Relaxed structures: Fm-3m AgBr(100) on P-3m1 Ba3MgNb2O9(01-11)

3 cells of AgBr(100) on 1 of Ba3MgNb2O9(01-11), with [001] along [2-1-10]; the film is strained by +0.5% and +0.4% in the plane and −0.2% along its normal. The learned potential PET-MAD placed the film on the substrate, for up to three pairs of terminations. DFT then relaxed up to 6 Å on each side of the interface, with the rest of the substrate held and the rest of the film rigid, and the same atoms of each slab alone.

The interface (24 Ag, 15 Ba, 24 Br, 5 Mg, 10 Nb and 45 O atoms), relaxed in r2SCAN+rVV10:
123
Lattice="5.7618 0 0 2.8809 8.655 0 0 0 56" pbc="T T F"
O 5.761 8.629 7.367
Ba 2.885 2.678 7.543
O 5.761 2.832 7.503
O 2.881 5.715 7.513
Ba 5.766 5.959 7.535
Ba 2.886 8.606 7.572
Nb 5.764 2.818 9.429
O 1.397 1.469 9.493
O 4.365 1.47 9.493
O 4.331 4.281 9.481
O 7.187 4.285 9.48
Nb 2.883 5.786 9.489
O 4.286 7.128 9.482
O 7.24 7.128 9.483
Mg 5.763 8.635 9.465
O 5.762 2.853 11.544
O 2.881 5.702 11.46
Ba 2.882 8.611 11.543
Ba 2.884 2.869 11.562
Ba 5.764 5.744 11.552
O 5.761 8.639 11.61
Nb 5.762 8.554 13.529
O 1.441 1.414 13.58
O 4.321 1.414 13.58
Nb 5.762 2.929 13.631
O 4.36 4.245 13.569
O 7.163 4.245 13.569
Mg 2.881 5.741 13.58
O 4.36 7.238 13.591
O 7.163 7.238 13.591
O 5.762 2.845 15.553
Ba 2.881 2.86 15.618
Ba 5.762 5.746 15.619
Ba 2.881 8.63 15.619
O 5.762 8.63 15.619
O 2.881 5.761 15.685
O 1.48 1.368 17.646
O 4.282 1.368 17.646
Nb 2.881 5.677 17.606
Nb 2.881 0.052 17.708
Mg 5.762 2.865 17.657
O 1.479 4.361 17.668
O 4.282 4.361 17.668
O 4.321 7.192 17.657
O 7.202 7.192 17.657
O 5.762 8.623 19.63
Ba 2.881 2.869 19.696
O 2.881 5.754 19.696
Ba 5.762 5.754 19.696
Ba 2.881 8.638 19.695
O 5.762 2.884 19.762
O 1.397 1.493 21.745
O 4.365 1.493 21.745
Nb 5.762 2.808 21.661
O 1.434 4.31 21.741
O 4.328 4.311 21.74
O 4.281 7.144 21.726
O 7.242 7.144 21.726
Mg 5.762 8.647 21.733
Nb 2.881 5.835 21.795
O 2.881 5.738 23.708
O 2.881 0.036 23.835
Ba 2.881 2.877 23.816
O 5.762 2.861 23.802
Ba 5.761 5.777 23.835
Ba 2.881 8.643 23.825
Nb 5.762 8.573 25.725
O 1.431 1.446 25.814
O 4.33 1.446 25.815
Nb 5.762 2.959 25.762
O 4.37 4.238 25.768
O 7.154 4.238 25.769
Mg 2.881 5.761 25.797
O 4.362 7.293 25.773
O 7.163 7.293 25.772
Ag 2.881 2.905 27.721
Ag 2.881 8.611 27.682
Ag 5.761 5.793 28.415
Br 2.88 0.044 28.529
Br 5.762 2.866 28.522
Br 2.881 5.752 28.479
Br 2.88 2.905 31.277
Br 5.761 5.765 31.274
Br 2.88 8.636 31.276
Ag 2.878 0.038 31.385
Ag 5.757 2.839 31.388
Ag 2.879 5.77 31.359
Ag 0.008 0.002 34.168
Br 2.888 0.002 34.168
Ag 2.888 2.888 34.168
Br 5.769 2.888 34.168
Br 2.888 5.772 34.168
Ag 5.769 5.772 34.168
Br 0.008 0.002 37.032
Ag 2.888 0.002 37.032
Br 2.888 2.888 37.032
Ag 5.769 2.888 37.032
Ag 2.888 5.772 37.032
Br 5.769 5.772 37.032
Ag 0.008 0.002 39.896
Br 2.888 0.002 39.896
Ag 2.888 2.888 39.896
Br 5.769 2.888 39.896
Br 2.888 5.772 39.896
Ag 5.769 5.772 39.896
Br 0.008 0.002 42.76
Ag 2.888 0.002 42.76
Br 2.888 2.888 42.76
Ag 5.769 2.888 42.76
Ag 2.888 5.772 42.76
Br 5.769 5.772 42.76
Br 2.903 0.011 45.567
Br 5.784 2.896 45.567
Br 2.903 5.781 45.567
Ag 0.02 0.011 45.773
Ag 2.901 2.896 45.773
Ag 5.782 5.781 45.773
Ag 2.899 0.009 48.336
Ag 5.78 2.894 48.336
Ag 2.899 5.779 48.336
Br 0.017 0.012 48.622
Br 2.898 2.897 48.622
Br 5.779 5.782 48.622

The strained slab of Fm-3m AgBr(100) alone (24 Ag and 24 Br atoms), relaxed in r2SCAN+rVV10:
48
Lattice="5.7618 0 0 2.8809 8.655 0 0 0 33.6" pbc="T T F"
Br 5.985 2.481 6.673
Br 3.098 5.366 6.678
Br 5.984 8.249 6.67
Ag 3.179 2.386 7
Ag 6.05 5.275 6.993
Ag 3.18 8.159 6.999
Ag 5.66 2.866 9.519
Ag 2.78 5.751 9.524
Ag 5.658 8.636 9.515
Br 2.788 2.851 9.699
Br 5.669 5.738 9.697
Br 8.547 8.623 9.698
Ag 2.79 2.831 12.507
Br 5.671 2.831 12.507
Br 2.79 5.716 12.507
Ag 5.671 5.716 12.507
Br 5.671 8.601 12.507
Ag 8.552 8.601 12.507
Br 2.79 2.831 15.371
Ag 5.671 2.831 15.371
Ag 2.79 5.716 15.371
Br 5.671 5.716 15.371
Ag 5.671 8.601 15.371
Br 8.552 8.601 15.371
Ag 2.79 2.831 18.236
Br 5.671 2.831 18.236
Br 2.79 5.716 18.236
Ag 5.671 5.716 18.236
Br 5.671 8.601 18.236
Ag 8.552 8.601 18.236
Br 2.79 2.831 21.1
Ag 5.671 2.831 21.1
Ag 2.79 5.716 21.1
Br 5.671 5.716 21.1
Ag 5.671 8.601 21.1
Br 8.552 8.601 21.1
Br 5.686 2.84 23.906
Br 2.805 5.725 23.906
Br 5.686 8.61 23.906
Ag 2.803 2.84 24.112
Ag 5.684 5.725 24.112
Ag 8.564 8.61 24.112
Ag 5.681 2.837 26.676
Ag 2.8 5.722 26.676
Ag 5.681 8.607 26.676
Br 2.8 2.84 26.961
Br 5.68 5.725 26.961
Br 8.561 8.61 26.961

The interface (24 Ag, 15 Ba, 24 Br, 5 Mg, 10 Nb and 45 O atoms), relaxed in r2SCAN+rVV10:
123
Lattice="5.7618 0 0 2.8809 8.655 0 0 0 56" pbc="T T F"
O 1.377 1.495 7.28
O 4.388 1.495 7.28
O 1.434 4.282 7.271
O 4.33 4.282 7.278
O 4.263 7.087 7.285
O 7.263 7.085 7.288
Mg 5.763 8.623 7.29
Nb 5.764 2.79 7.381
Nb 2.883 5.791 7.4
Ba 2.883 2.836 9.226
Ba 5.764 5.759 9.213
Ba 2.881 8.603 9.214
O 5.764 2.853 9.289
O 2.881 5.711 9.268
O 5.763 8.642 9.37
O 4.33 1.419 11.35
O 4.365 4.232 11.344
O 7.159 4.232 11.343
Nb 5.761 8.548 11.286
O 1.435 1.417 11.352
Nb 5.761 2.922 11.437
Mg 2.88 5.739 11.357
O 4.363 7.24 11.367
O 7.16 7.24 11.369
O 5.762 2.845 13.328
Ba 2.881 2.86 13.393
Ba 5.762 5.746 13.394
Ba 2.881 8.63 13.394
O 5.762 8.63 13.394
O 2.881 5.761 13.46
O 1.48 1.368 15.422
O 4.282 1.368 15.422
Mg 5.762 2.865 15.432
O 1.479 4.361 15.443
O 4.282 4.361 15.443
Nb 2.881 5.677 15.381
O 4.321 7.192 15.432
O 7.202 7.192 15.432
Nb 2.881 0.052 15.483
O 5.762 8.623 17.405
Ba 2.881 2.869 17.471
O 5.762 2.884 17.537
O 2.881 5.754 17.471
Ba 5.762 5.754 17.471
Ba 2.881 8.638 17.47
O 1.401 1.484 19.52
O 4.36 1.484 19.52
Nb 5.762 2.8 19.458
O 1.44 4.315 19.509
O 4.321 4.315 19.509
O 4.282 7.146 19.499
O 7.241 7.146 19.499
Mg 5.762 8.643 19.509
Nb 2.881 5.83 19.561
Ba 2.881 2.87 21.527
O 5.762 2.873 21.542
O 2.881 5.746 21.48
Ba 5.762 5.771 21.541
Ba 2.881 8.641 21.531
O 2.881 0.017 21.631
O 1.433 1.439 23.588
O 4.329 1.439 23.588
Nb 5.762 2.932 23.643
O 4.363 4.262 23.571
O 7.16 4.262 23.571
Mg 2.881 5.755 23.618
O 4.361 7.258 23.597
O 7.163 7.258 23.597
Nb 5.762 8.592 23.576
Ba 2.881 2.975 25.531
Ba 5.761 5.771 25.521
Ba 2.881 8.546 25.52
O 2.881 0.028 25.607
O 5.762 2.867 25.562
O 2.881 5.748 25.728
Ag 2.881 5.779 27.949
Ag 5.763 8.653 27.98
Ag 5.763 2.927 28.585
Br 5.763 0.065 28.684
Br 2.881 2.82 28.692
Br 5.762 5.796 28.695
Br 2.878 0.015 31.424
Br 5.76 2.892 31.446
Br 2.879 5.749 31.376
Ag 2.879 2.886 31.517
Ag 5.76 5.81 31.513
Ag 2.878 8.608 31.504
Br 2.88 2.884 34.307
Ag 5.761 2.884 34.307
Ag 2.88 5.769 34.307
Br 5.761 5.769 34.307
Ag 5.761 8.654 34.307
Br 8.642 8.654 34.307
Ag 2.88 2.884 37.171
Br 5.761 2.884 37.171
Br 2.88 5.769 37.171
Ag 5.761 5.769 37.171
Br 5.761 8.654 37.171
Ag 8.642 8.654 37.171
Br 2.88 2.884 40.036
Ag 5.761 2.884 40.036
Ag 2.88 5.769 40.036
Br 5.761 5.769 40.036
Ag 5.761 8.654 40.036
Br 8.642 8.654 40.036
Ag 2.88 2.884 42.9
Br 5.761 2.884 42.9
Br 2.88 5.769 42.9
Ag 5.761 5.769 42.9
Br 5.761 8.654 42.9
Ag 8.642 8.654 42.9
Br 0.014 0.008 45.706
Br 2.894 2.893 45.706
Br 5.775 5.778 45.706
Ag 2.892 0.007 45.912
Ag 5.773 2.892 45.912
Ag 2.892 5.777 45.912
Ag 0.009 0.005 48.476
Ag 2.89 2.89 48.476
Ag 5.771 5.775 48.476
Br 2.889 0.008 48.761
Br 5.77 2.893 48.761
Br 2.889 5.778 48.761
